Relaxed crystal structures

KAlS2 (I-4), relaxed in r2SCAN+rVV10:
{"group": "I-4", "cell": {"a": 7.817, "c": 15.937}, "sites": [["Al", "8g", 0.2113, -0.0893, 0.0788], ["Al", "2d", 0, 0.5, 0.75], ["S", "4e", 0, 0, 0.1634], ["S", "8g", 0.3146, 0.1273, -0.0021], ["S", "8g", 0.3926, -0.216, 0.1704], ["K", "8g", 0.2253, 0.3511, 0.1598], ["K", "2b", 0, 0, 0.5]]}

KAlS2 (P212121), relaxed in r2SCAN+rVV10:
{"group": "P2_12_12_1", "cell": {"a": 6.734, "b": 6.76, "c": 8.564}, "sites": [["K", "4a", 0.0385, 0.2216, 0.3536], ["Al", "4a", 0.0156, 0.273, 0.8725], ["S", "4a", 0.1433, 0.0547, 0.7011], ["S", "4a", 0.2283, 0.5994, 0.5094]]}

KNaAl2S4 (P21), relaxed in r2SCAN+rVV10:
{"group": "P2_1", "cell": {"a": 6.569, "b": 8.57, "c": 6.553, "beta": 92.28}, "sites": [["K", "2a", 0.2207, 0.3536, 0.782], ["Na", "2a", 0.2881, 0.6105, 0.2849], ["Al", "2a", 0.2644, 0.8771, 0.7659], ["Al", "2a", 0.2302, 0.1303, 0.2639], ["S", "2a", 0.0572, 0.7071, 0.9133], ["S", "2a", 0.4675, 0.2919, 0.4114], ["S", "2a", 0.5877, 0.5222, 0.9845], ["S", "2a", 0.9195, 0.513, 0.4707]]}

KLiAl2S4 (P21), relaxed in r2SCAN+rVV10:
{"group": "P2_1", "cell": {"a": 6.39, "b": 6.55, "c": 8.731, "beta": 88.52}, "sites": [["K", "2a", 0.0577, 0.2216, 0.1561], ["Li", "2a", 0.4692, 0.3204, 0.5338], ["Al", "2a", -0.0208, 0.22, 0.6198], ["Al", "2a", 0.4796, 0.1588, 0.8739], ["S", "2a", 0.175, -0.0003, 0.4789], ["S", "2a", 0.663, 0.3872, 0.0071], ["S", "2a", 0.3157, 0.5415, 0.3233], ["S", "2a", 0.7828, 0.8479, 0.2215]]}

K2MgSiS4 (I-4), relaxed in r2SCAN+rVV10:
{"group": "I-4", "cell": {"a": 6.988, "c": 8.206}, "sites": [["K", "2a", 0, 0, 0], ["Si", "2b", 0, 0, 0.5], ["Mg", "2c", 0, 0.5, 0.25], ["K", "2d", 0, 0.5, 0.75], ["S", "8g", 0.148, 0.2156, 0.3655]]}

K2MgSiS4 (P21), relaxed in r2SCAN+rVV10:
{"group": "P2_1", "cell": {"a": 6.844, "b": 8.554, "c": 6.819, "beta": 89.54}, "sites": [["K", "2a", 0.2216, 0.3536, 0.791], ["K", "2a", 0.2885, 0.6531, 0.2803], ["Si", "2a", 0.2711, 0.8827, 0.765], ["Mg", "2a", 0.2237, 0.14, 0.2757], ["S", "2a", 0.0874, 0.7048, 0.8839], ["S", "2a", 0.4752, 0.314, 0.3997], ["S", "2a", 0.6087, 0.5129, -0.0021], ["S", "2a", 0.908, 0.5066, 0.4371]]}
